Relaxed structures from a DFT study of interstitial H near the interface of amorphous ZrO2 on amorphous Al2O3

They can include metastable forms and reference structures, such as a clean host or a free molecule. Learned potentials proposed many of the starting structures, and made any amorphous part.

A periodic cell (Al52HO158Zr40, charge +1), relaxed in r2SCAN:
251
Lattice="11 0 0 0 11 0 0 0 23.5601" pbc="T T T"
O 0.693 4.503 0.14
Al 3.278 7.128 0.08
Zr 0.01 6.552 0.165
Zr 4.61 2.251 0.425
Zr 1.095 9.457 0.374
O 9.593 3.088 0.518
O 3.723 5.402 0.546
O 7.052 7.22 0.548
O 2.297 0.14 0.574
Zr 8.112 1.779 0.819
O 10.069 8.282 1.042
Zr 8.009 8.899 1.046
Zr 4.463 9.979 1.046
O 1.638 7.543 1.29
O 4.356 7.768 1.421
O 8.577 10.922 1.418
O 7.429 4.958 1.601
O 0.836 1.932 1.659
O 6.294 9.805 1.762
Zr 5.348 5.791 1.877
O 4.325 1.064 1.994
O 4.991 3.663 2.008
O 10.201 5.855 2.114
Zr 10.989 3.791 2.153
O 0.747 9.803 2.39
O 6.951 1.601 2.597
O 3.322 9.859 2.728
Zr 2.076 0.59 2.759
Zr 10.624 8.054 3.044
O 1.616 4.313 3.05
O 8.485 8.921 3.107
Zr 2.953 7.921 3.261
Zr 8.289 5.334 3.395
O 3.924 6.14 3.374
O 6.635 6.687 3.386
Zr 7.422 10.762 3.446
Zr 5.18 2.376 3.586
O 9.488 3.593 3.577
O 1.226 7.052 3.94
O 3.294 1.592 4.116
O 9.07 0.736 4.187
O 6.94 3.915 4.22
O 9.386 6.956 4.396
O 0.976 0.752 4.461
O 6.036 9.56 4.457
Zr 2.653 4.977 4.585
O 4.399 3.903 4.705
Zr 7.452 7.937 4.872
Zr 8.349 2.497 5.021
O 10.896 8.972 4.956
O 6.478 1.445 5.168
O 3.418 8.364 5.192
Zr 10.405 10.842 5.506
O 1.784 3.398 5.637
O 8.454 9.685 5.629
O 7.524 5.974 5.708
Zr 2.344 1.422 5.965
Zr 5.832 4.743 5.979
Zr 10.924 7.148 6.033
Zr 4.773 9.458 6.141
O 1.617 5.911 6.168
O 4.155 0.428 6.299
O 10.036 1.963 6.28
O 10.206 5.18 6.293
O 4.182 5.916 6.454
O 7.71 3.463 6.719
O 6.5 8.316 6.663
O 1.313 10.873 6.767
O 4.859 3.273 7.206
Zr 0.752 4.142 7.221
Zr 5.768 1.435 7.425
O 1.112 8.094 7.436
Zr 8.496 5.258 7.527
Zr 2.907 6.916 7.633
O 9.376 7.337 7.642
Zr 7.818 9.702 7.567
O 9.935 10.463 7.572
O 7.793 0.816 7.652
O 1.601 2.348 7.923
O 5.829 10.369 7.927
O 6.428 5.319 7.976
O 3.762 8.752 7.992
Zr 9.564 1.622 8.251
O 10.024 3.747 8.429
Zr 0.754 9.882 8.422
O 1.561 5.495 8.569
O 4.004 1.024 8.906
Zr 5.116 4.25 9.036
O 6.191 2.449 9.223
O 0.025 0.761 9.524
O 4.081 6.097 9.477
O 8.405 9.295 9.488
Zr 4.34 10.07 9.54
O 8.592 5.595 9.562
Zr 2.266 1.801 9.789
O 3.233 3.668 9.805
O 2.199 10.429 9.831
Zr 9.479 7.463 9.873
O 0.081 8.726 10.023
O 8.949 2.187 10.136
O 5.796 8.499 10.2
Zr 2.138 5.349 10.496
O 2.296 7.414 10.47
O 0.839 3.73 10.636
Zr 9.625 4.077 10.596
O 5.875 10.973 10.672
Zr 5.639 1.905 11.107
O 5.61 4.064 11.089
O 10.654 6.075 11.055
Zr 4.469 7.322 11.135
Zr 7.319 9.63 11.19
Zr 10.197 0.899 11.467
O 3.723 1.61 11.467
Zr 1.572 9.075 11.521
O 3.707 9.191 11.487
O 8.467 7.834 11.587
O 1.305 1.467 11.776
O 8.241 0.35 11.951
O 8.295 4.482 12.147
O 10.201 2.778 12.291
Al 6.583 4.825 12.271
O 6.159 6.547 12.265
O 10.944 10.147 12.286
Al 0.902 3.223 12.373
O 3.277 5.958 12.377
Al 10.694 6.319 12.817
Al 2.746 1.249 12.927
O 6.486 2.095 12.951
O 0.963 7.576 13.034
Al 7.563 7.354 13.115
O 0.728 4.886 13.185
O 6.99 9.097 13.161
O 2.119 10.466 13.407
Al 8.127 1.328 13.539
O 2.247 2.956 13.538
H 4.373 5.589 13.73
O 9.086 6.33 13.698
Al 2.394 6.768 13.731
O 4.242 0.651 13.835
O 9.835 0.753 13.871
O 6.664 4.563 14.039
Al 8.453 4.543 14.144
Al 0.324 10.676 14.059
O 3.496 8.138 14.163
Al 5.644 1.495 14.404
Al 3.587 10.012 14.43
O 8.66 2.813 14.48
O 7.041 0.435 14.732
O 4.533 5.727 14.694
Al 1.571 4.115 14.842
Al 6.87 9.661 14.836
O 6.769 7.318 14.908
O 0.893 1.206 15.056
Al 10.251 2.125 15.091
O 2.031 5.859 15.237
Al 4.907 7.544 15.162
O 10.856 3.858 15.447
Al 5.582 4.481 15.399
O 5.175 9.451 15.376
O 10.833 9.642 15.404
O 5.289 2.722 15.645
O 8.239 9.162 15.835
O 8.438 5.195 15.966
O 3.103 10.807 15.965
Al 8.214 7.294 16.079
Al 2.2 1.341 16.226
O 2.41 3.196 16.168
O 9.996 7.071 16.373
O 9.689 1.223 16.517
Al 10.27 5.195 16.601
Al 9.328 10.417 16.551
Al 0.065 8.451 16.694
O 4.303 7.245 16.798
Al 2.332 6.263 17
O 5.896 4.875 17.103
Al 4.302 10.304 17.235
O 1.643 7.918 17.343
Al 5.552 2.33 17.43
Al 7.691 4.669 17.546
O 0.757 5.496 17.514
O 5.364 0.648 17.632
O 7.28 2.841 17.577
O 7.357 7.114 17.655
Al 8.564 1.661 17.77
O 10.347 9.681 17.822
O 8.031 10.992 17.797
O 2.508 1.534 17.932
Al 2.542 3.377 17.968
Al 5.602 7.555 17.962
O 9.591 4.387 18.105
O 3.212 5.145 18.09
O 5.498 9.272 18.126
O 2.936 10.069 18.409
O 4.424 3.128 18.607
Al 4.917 4.939 18.67
Al 6.793 10.288 18.815
Al 2.108 8.647 18.898
O 1.149 3.528 19.116
Al 0.162 5.04 19.199
O 7.62 5.115 19.283
O 9.154 2.059 19.352
O 5.302 6.563 19.352
Al 10.666 10.368 19.429
Al 2.647 0.504 19.467
Al 7.985 6.981 19.453
O 7.583 8.872 19.639
O 0.821 0.638 19.724
O 9.713 6.888 19.65
Al 8.809 3.838 19.806
O 0.668 8.989 19.862
O 1.113 6.245 20.153
O 3.044 7.911 20.163
O 6.663 0.425 20.267
Al 0.943 2.309 20.387
O 2.702 2 20.483
O 5.315 4.427 20.47
Al 3.938 3.204 20.609
Al 10.986 7.548 20.608
O 9.419 10.769 20.579
Al 8.234 1.261 20.717
O 10.261 4.245 20.739
O 3.716 10.633 20.762
Al 2.677 6.307 21.009
O 7.813 3.03 21.06
Al 5.704 6.088 21.185
O 7.239 6.988 21.167
O 2.945 4.523 21.348
Al 7.212 8.732 21.356
Al 3.937 8.876 21.391
Al 5.245 0.283 21.451
O 5.034 2.219 21.61
O 5.627 9.374 21.709
Al 6.355 3.458 21.852
O 4.303 6.949 21.943
O 0.401 2.397 22.098
O 0.041 8.062 22.31
Al 9.488 10.614 22.331
O 8.419 0.996 22.493
Al 10.315 3.847 22.554
O 6.367 5.072 22.592
O 8.357 9.279 22.585
O 1.925 6.351 22.662
O 9.382 5.495 22.943
O 3.079 8.917 23.045
Al 2.458 4.543 23.12
O 0.027 10.95 23.077
O 5.076 0.351 23.234
O 2.727 2.768 23.435
Al 1.237 1.522 23.485
O 6.557 2.705 23.513
Al 7.721 5.692 23.535

A periodic cell (Al52HO158Zr40, charge -1), relaxed in r2SCAN:
251
Lattice="11 0 0 0 11 0 0 0 23.5601" pbc="T T T"
O 0.697 4.514 0.128
Al 3.272 7.138 0.067
Zr 0.013 6.562 0.157
Zr 4.62 2.273 0.423
Zr 1.097 9.465 0.38
O 9.602 3.099 0.507
O 3.72 5.412 0.532
O 7.071 7.243 0.542
O 2.297 0.148 0.572
Zr 8.117 1.792 0.816
Zr 4.463 9.989 1.031
O 10.08 8.289 1.051
Zr 8.021 8.925 1.063
O 1.659 7.546 1.254
O 4.365 7.778 1.4
O 8.593 10.935 1.392
O 7.43 4.972 1.601
O 0.841 1.943 1.663
O 6.292 9.826 1.765
Zr 5.34 5.803 1.877
O 4.313 1.087 1.988
O 4.994 3.681 1.995
O 10.212 5.865 2.109
Zr 10.987 3.81 2.153
O 0.764 9.788 2.399
O 6.931 1.608 2.552
O 3.331 9.875 2.706
Zr 2.082 0.603 2.77
O 1.603 4.327 3.061
Zr 10.621 8.042 3.063
O 8.474 8.94 3.119
Zr 2.948 7.935 3.246
Zr 8.265 5.33 3.416
O 3.913 6.151 3.359
O 6.623 6.687 3.384
Zr 7.373 10.785 3.47
Zr 5.171 2.391 3.586
O 9.477 3.586 3.562
O 1.235 7.041 3.904
O 3.283 1.617 4.115
O 9.062 0.708 4.188
O 6.928 3.906 4.219
O 9.37 6.947 4.392
O 0.983 0.727 4.476
O 6.035 9.54 4.478
Zr 2.634 5.008 4.607
O 4.392 3.937 4.677
Zr 7.438 7.949 4.887
Zr 8.343 2.482 5.02
O 10.894 8.947 4.972
O 6.497 1.394 5.073
O 3.402 8.387 5.152
Zr 10.396 10.822 5.529
O 1.801 3.394 5.622
O 7.505 5.969 5.705
O 8.461 9.65 5.662
Zr 2.345 1.399 5.994
Zr 5.802 4.763 5.984
Zr 10.87 7.13 6.076
O 4.165 0.385 6.221
O 1.576 5.917 6.183
Zr 4.737 9.414 6.199
O 10.025 1.948 6.27
O 10.168 5.152 6.267
O 4.149 5.924 6.475
O 7.706 3.441 6.707
O 6.49 8.297 6.684
O 1.29 10.851 6.785
O 4.837 3.247 7.155
Zr 0.724 4.113 7.197
Zr 5.697 1.393 7.467
Zr 8.484 5.23 7.545
O 1.073 8.061 7.474
O 7.749 0.814 7.633
O 9.376 7.289 7.649
Zr 7.786 9.703 7.597
O 9.906 10.461 7.592
Zr 2.856 6.904 7.735
O 1.574 2.338 7.885
O 6.419 5.271 7.976
O 3.732 8.747 8.019
O 5.797 10.348 7.959
Zr 9.523 1.616 8.249
O 9.992 3.733 8.42
Zr 0.737 9.843 8.455
O 1.595 5.361 8.56
O 3.877 0.963 8.73
Zr 5.062 4.206 9.008
O 6.037 2.378 9.248
O 4.084 6.033 9.437
O 0.025 0.764 9.495
O 8.361 9.257 9.492
O 8.583 5.577 9.58
Zr 4.312 10.135 9.649
Zr 2.194 1.723 9.765
O 2.151 10.382 9.836
Zr 9.444 7.439 9.94
O 3.249 3.55 9.961
O 8.91 2.156 10.115
O 0.024 8.722 10.059
O 5.764 8.544 10.181
O 2.254 7.373 10.257
Zr 2.098 5.313 10.54
O 0.776 3.698 10.644
Zr 9.582 4.03 10.634
O 5.903 0.059 10.689
O 5.716 4.141 10.986
O 10.663 6.072 11.1
Zr 4.508 7.256 11.07
Zr 5.475 2.015 11.221
Zr 7.277 9.655 11.217
O 3.635 1.175 11.286
Zr 10.225 0.802 11.45
O 3.658 9.079 11.477
O 8.459 7.865 11.631
Zr 1.56 8.924 11.572
O 1.285 1.425 11.758
O 8.357 0.21 11.979
O 8.298 4.516 12.184
O 3.267 5.923 12.203
O 6.185 6.575 12.234
O 10.146 2.684 12.261
Al 6.561 4.842 12.299
O 10.996 10.088 12.329
Al 0.857 3.133 12.373
O 6.755 2.081 12.76
Al 2.792 1.168 12.874
Al 10.788 6.276 12.88
H 4.628 2.808 12.991
O 1.163 7.439 13.033
O 0.697 4.764 13.196
Al 7.561 7.374 13.152
O 6.926 9.113 13.194
Al 8.207 1.341 13.529
O 2.182 2.834 13.548
O 2.138 10.471 13.455
O 4.352 0.548 13.716
O 9.143 6.343 13.723
Al 2.791 6.596 13.811
O 9.878 0.74 13.907
Al 5.595 1.731 14.146
O 6.643 4.568 14.058
Al 0.367 10.674 14.097
Al 8.437 4.559 14.162
O 3.601 8.189 14.15
Al 3.652 10.019 14.424
O 8.717 2.837 14.489
O 4.413 5.851 14.65
O 6.995 0.572 14.679
Al 1.558 4.076 14.829
Al 6.846 9.821 14.826
O 6.802 7.262 14.909
Al 10.27 2.122 15.137
O 0.879 1.179 15.155
O 1.98 5.825 15.241
Al 4.954 7.519 15.179
Al 5.4 4.577 15.301
O 10.834 9.625 15.415
O 10.882 3.834 15.516
O 5.223 9.477 15.484
O 5.247 2.771 15.591
O 8.214 9.217 15.794
O 3.18 10.874 15.937
O 8.463 5.194 15.979
Al 8.206 7.34 16.076
Al 2.243 1.362 16.222
O 2.443 3.208 16.162
O 9.974 7.091 16.41
O 9.666 1.219 16.535
Al 9.33 10.421 16.549
Al 10.269 5.197 16.616
Al 0.063 8.449 16.704
O 4.285 7.314 16.832
O 5.863 4.902 17.047
Al 2.326 6.265 16.979
Al 4.365 10.308 17.191
Al 5.537 2.346 17.34
O 1.64 7.923 17.338
O 7.263 2.853 17.547
Al 7.639 4.665 17.491
O 0.755 5.516 17.53
O 5.381 0.672 17.67
O 7.34 7.179 17.653
Al 8.526 1.66 17.762
O 10.34 9.685 17.829
O 8.024 10.985 17.807
O 2.521 1.558 17.933
Al 2.556 3.396 17.957
Al 5.587 7.596 17.979
O 9.619 4.39 18.131
O 3.208 5.167 18.091
O 5.483 9.299 18.209
O 2.951 10.084 18.366
O 4.434 3.149 18.582
Al 4.926 4.957 18.63
Al 6.786 10.315 18.838
Al 2.13 8.665 18.872
O 1.175 3.536 19.128
Al 0.17 5.033 19.195
O 7.611 5.135 19.229
O 9.131 2.071 19.336
Al 2.676 0.51 19.435
O 5.302 6.571 19.351
Al 7.979 7.008 19.432
Al 10.678 10.38 19.425
O 0.844 0.643 19.716
O 9.7 6.925 19.664
O 7.596 8.901 19.66
Al 8.809 3.862 19.773
O 0.689 9.001 19.852
O 3.049 7.92 20.148
O 1.106 6.249 20.155
O 6.676 0.442 20.292
Al 0.978 2.305 20.385
O 2.732 1.996 20.478
O 5.335 4.434 20.457
Al 3.961 3.213 20.575
Al 10.994 7.565 20.598
O 9.442 10.795 20.583
Al 8.243 1.287 20.715
O 10.255 4.256 20.737
O 3.734 10.634 20.742
Al 2.681 6.312 20.987
O 7.825 3.063 21.053
Al 5.705 6.096 21.169
O 7.238 6.993 21.155
O 2.961 4.528 21.33
Al 7.218 8.736 21.368
Al 3.946 8.881 21.378
Al 5.25 0.298 21.451
O 5.043 2.235 21.603
O 5.633 9.38 21.727
Al 6.361 3.477 21.841
O 4.304 6.958 21.93
O 0.417 2.406 22.09
O 0.045 8.077 22.306
Al 9.49 10.632 22.335
O 8.429 1.02 22.487
Al 10.316 3.856 22.542
O 6.365 5.09 22.591
O 1.928 6.354 22.64
O 8.366 9.293 22.59
O 9.382 5.508 22.942
O 3.08 8.93 23.029
Al 2.461 4.551 23.101
O 0.029 10.963 23.083
O 5.077 0.371 23.23
O 2.731 2.78 23.431
Al 1.242 1.532 23.489
O 6.566 2.721 23.499
Al 7.722 5.708 23.537

A periodic cell (Al52HO158Zr40, charge -1), relaxed in r2SCAN:
251
Lattice="11 0 0 0 11 0 0 0 23.5601" pbc="T T T"
O 0.7 4.512 0.134
Al 3.281 7.132 0.054
Zr 0.018 6.559 0.157
Zr 4.623 2.287 0.422
Zr 1.103 9.46 0.37
O 9.605 3.106 0.516
O 3.726 5.407 0.528
O 2.305 0.147 0.566
O 7.067 7.226 0.563
Zr 8.119 1.804 0.816
Zr 4.466 9.989 1.01
O 10.081 8.284 1.053
Zr 8.022 8.907 1.053
O 1.663 7.543 1.255
O 4.368 7.775 1.389
O 8.575 10.939 1.416
O 7.441 4.961 1.609
O 0.844 1.937 1.664
O 6.292 9.812 1.747
Zr 5.352 5.806 1.869
O 4.321 1.098 1.988
O 5.004 3.687 2
O 10.223 5.861 2.117
Zr 10.992 3.806 2.158
O 0.778 9.781 2.396
O 6.944 1.624 2.576
O 3.346 9.877 2.692
Zr 2.086 0.595 2.763
O 1.613 4.315 3.062
Zr 10.639 8.03 3.06
O 8.48 8.936 3.114
Zr 2.958 7.933 3.218
Zr 8.272 5.326 3.423
O 3.925 6.152 3.354
O 6.631 6.687 3.383
Zr 7.394 10.783 3.422
Zr 5.168 2.398 3.591
O 9.481 3.579 3.572
O 1.258 7.028 3.89
O 3.287 1.602 4.12
O 9.044 0.694 4.224
O 6.932 3.912 4.23
O 9.383 6.949 4.396
O 0.974 0.73 4.466
O 6.061 9.574 4.468
Zr 2.634 5.024 4.602
O 4.386 3.936 4.683
Zr 7.452 7.947 4.88
Zr 8.344 2.482 5.034
O 10.924 8.945 4.961
O 6.464 1.436 5.131
O 3.421 8.41 5.121
Zr 10.407 10.81 5.539
O 1.799 3.412 5.634
O 7.516 5.97 5.703
O 8.506 9.598 5.685
Zr 2.325 1.414 5.978
Zr 5.798 4.773 5.984
Zr 10.868 7.149 6.093
Zr 4.754 9.444 6.149
O 1.575 5.935 6.177
O 4.139 0.413 6.279
O 10.038 1.954 6.276
O 10.172 5.161 6.283
O 4.138 5.932 6.453
O 7.711 3.442 6.722
O 6.482 8.304 6.663
O 1.292 10.858 6.782
O 4.853 3.264 7.173
Zr 0.724 4.124 7.212
Zr 5.742 1.419 7.423
Zr 8.483 5.231 7.548
O 1.082 8.095 7.47
O 7.779 0.801 7.611
Zr 7.803 9.688 7.594
O 9.924 10.458 7.6
Zr 2.852 6.91 7.712
O 9.378 7.302 7.662
O 1.576 2.331 7.9
O 5.816 10.361 7.926
O 6.414 5.306 7.966
O 3.743 8.756 7.966
Zr 9.541 1.617 8.257
O 9.998 3.733 8.431
Zr 0.753 9.876 8.476
O 1.517 5.449 8.553
O 3.982 1.008 8.867
Zr 5.085 4.229 9.027
O 6.167 2.421 9.203
O 4.094 6.073 9.422
O 0.018 0.759 9.515
O 8.386 9.266 9.499
O 8.586 5.583 9.577
Zr 4.322 10.058 9.551
Zr 2.244 1.782 9.785
O 3.203 3.661 9.769
O 2.202 10.434 9.833
Zr 9.47 7.439 9.934
O 8.904 2.16 10.12
O 0.049 8.735 10.07
O 5.79 8.5 10.155
O 2.277 7.415 10.266
Zr 2.1 5.341 10.507
Zr 9.574 4.04 10.643
O 0.806 3.706 10.652
O 5.859 10.977 10.679
O 5.626 4.08 11.043
Zr 5.621 1.924 11.103
O 10.662 6.072 11.101
Zr 4.51 7.261 11.09
Zr 7.289 9.617 11.214
O 3.691 1.617 11.42
Zr 10.212 0.811 11.466
O 3.691 9.114 11.455
O 8.456 7.841 11.621
Zr 1.581 8.941 11.594
O 1.296 1.421 11.752
O 8.289 0.263 11.959
O 8.26 4.487 12.161
O 3.247 5.915 12.186
O 6.174 6.538 12.233
O 10.154 2.694 12.257
Al 6.516 4.785 12.347
O 10.986 10.095 12.332
Al 0.855 3.153 12.376
O 6.632 2.131 12.82
Al 2.765 1.225 12.908
Al 10.787 6.283 12.884
O 1.161 7.452 13.023
Al 7.552 7.337 13.147
O 0.671 4.773 13.212
O 6.942 9.095 13.179
O 2.144 10.48 13.448
Al 8.155 1.351 13.53
O 2.142 2.851 13.573
O 4.316 0.63 13.729
O 9.136 6.325 13.72
H 4.664 3.288 13.77
Al 2.805 6.58 13.81
O 9.858 0.746 13.889
O 6.673 4.615 14.114
O 3.617 8.189 14.119
Al 0.354 10.675 14.101
Al 8.438 4.568 14.202
Al 5.565 1.756 14.274
Al 3.667 10.037 14.422
O 8.701 2.834 14.48
O 4.395 5.837 14.631
O 6.982 0.547 14.67
Al 1.531 4.092 14.845
Al 6.846 9.791 14.82
O 6.804 7.288 14.905
Al 10.257 2.12 15.13
O 0.873 1.171 15.157
Al 5.25 4.375 15.159
O 1.967 5.835 15.238
Al 4.952 7.477 15.167
O 10.823 9.623 15.412
O 10.863 3.829 15.531
O 5.214 9.488 15.469
O 5.321 2.619 15.817
O 8.206 9.221 15.816
O 3.2 10.89 15.947
O 8.47 5.179 16.019
Al 8.197 7.345 16.087
Al 2.245 1.37 16.224
O 2.446 3.216 16.161
O 9.962 7.091 16.421
O 9.658 1.227 16.535
Al 9.306 10.43 16.57
Al 10.261 5.192 16.654
Al 0.053 8.452 16.705
O 4.245 7.298 16.814
O 5.791 4.867 17.026
Al 2.342 6.275 16.974
Al 4.349 10.297 17.218
O 1.629 7.927 17.339
Al 5.575 2.294 17.52
Al 7.535 4.695 17.476
O 0.773 5.515 17.527
O 7.311 7.156 17.641
O 7.285 2.864 17.689
O 8.017 0.013 17.827
Al 8.569 1.677 17.804
O 10.335 9.692 17.83
O 5.392 0.611 17.856
O 2.53 1.557 17.935
Al 2.556 3.395 17.961
Al 5.558 7.561 17.959
O 3.194 5.157 18.1
O 9.684 4.386 18.183
O 5.465 9.257 18.18
O 2.933 10.082 18.373
Al 4.904 4.947 18.625
O 4.409 3.134 18.655
Al 6.721 10.354 18.817
Al 2.117 8.661 18.875
O 1.196 3.522 19.146
Al 0.194 5.008 19.194
O 7.623 5.157 19.214
O 5.281 6.559 19.347
Al 2.675 0.509 19.445
O 9.203 2.058 19.374
Al 7.958 7.03 19.427
Al 10.674 10.375 19.43
O 7.547 8.922 19.639
O 0.843 0.635 19.716
O 9.669 6.99 19.682
Al 8.819 3.872 19.759
O 0.688 9.003 19.861
O 3.044 7.917 20.148
O 1.09 6.252 20.157
O 6.687 0.442 20.327
Al 0.968 2.29 20.394
O 2.721 1.977 20.512
O 5.337 4.437 20.472
Al 3.948 3.208 20.585
Al 10.982 7.572 20.604
O 9.441 10.774 20.594
Al 8.258 1.286 20.724
O 3.746 10.628 20.74
O 10.258 4.263 20.755
O 7.816 3.061 21.028
Al 2.671 6.31 20.981
Al 5.702 6.098 21.168
O 7.22 7.013 21.152
O 2.952 4.528 21.331
Al 7.208 8.76 21.35
Al 3.947 8.878 21.374
Al 5.252 0.304 21.46
O 5.037 2.241 21.616
Al 6.361 3.484 21.829
O 5.624 9.383 21.761
O 4.3 6.958 21.929
O 0.412 2.399 22.1
O 0.055 8.084 22.316
Al 9.495 10.626 22.338
O 8.454 1.03 22.498
Al 10.321 3.856 22.544
O 6.373 5.093 22.595
O 1.927 6.352 22.64
O 8.357 9.296 22.593
O 9.385 5.512 22.952
O 3.077 8.929 23.025
Al 2.461 4.551 23.101
O 0.029 10.958 23.095
O 5.087 0.388 23.238
O 2.731 2.782 23.437
Al 1.247 1.532 23.49
O 6.577 2.728 23.497
Al 7.727 5.698 23.544
